Relaxed structures from a DFT study of the gas-phase reaction MoOCl4 + Si(NH2)(OSiH3)3 → MoO(NHSi(OSiH3)3)Cl3 + HCl; second reactant: a molecular model of an amino group on oxide, surface modeled: silicon oxynitride

They can include metastable forms and fragments. Learned potentials proposed many of the starting structures.

A free molecule (3 Cl, 10 H, 1 Mo, 1 N, 4 O and 4 Si atoms, singlet), relaxed in ωB97X-D3(BJ):
23
pbc="F F F"
Mo 2.227 -0.758 0.738
Cl 2.434 -1.417 -1.492
Cl 3.447 1.099 0.048
Cl 1.734 0.566 2.599
N 0.561 -1.643 0.886
H 0.436 -2.553 1.308
Si -0.671 -0.637 0.193
O -1.77 -0.177 1.262
Si -1.951 0.968 2.447
H -1.211 2.191 2.054
H -1.448 0.436 3.733
H -3.4 1.259 2.546
O -1.382 -1.313 -1.073
Si -1.09 -1.526 -2.69
H -0.331 -2.78 -2.897
H -0.332 -0.359 -3.202
H -2.409 -1.61 -3.359
O 0.359 0.56 -0.22
Si 0.399 2.071 -0.929
H -1.007 2.371 -1.308
H 1.252 2.009 -2.131
H 0.884 3.051 0.061
O 3.269 -1.81 1.426

The reactants' complex (4 Cl, 11 H, 1 Mo, 1 N, 4 O and 4 Si atoms, singlet), relaxed in ωB97X-D3(BJ):
25
pbc="F F F"
Mo -2.864 -1.387 0.332
Cl -3.396 0.624 1.286
Cl -3.085 -2.386 2.391
Cl -1.638 -3.186 -0.375
Cl -2.096 -0.229 -1.511
O -4.328 -1.801 -0.268
N -0.715 -0.841 1.345
H -0.991 -0.383 2.21
H -0.355 -1.755 1.612
Si 0.547 0.093 0.552
O 1.051 -0.704 -0.747
Si 1.065 -1.032 -2.359
H 0.663 0.169 -3.128
H 2.458 -1.399 -2.712
H 0.16 -2.164 -2.656
O -0.019 1.567 0.268
Si -0.657 2.721 -0.713
H -2.122 2.801 -0.516
H -0.031 4.011 -0.334
H -0.341 2.417 -2.129
O 1.778 0.191 1.604
Si 3.374 0.58 1.485
H 3.783 1.248 2.743
H 4.175 -0.652 1.286
H 3.584 1.496 0.334
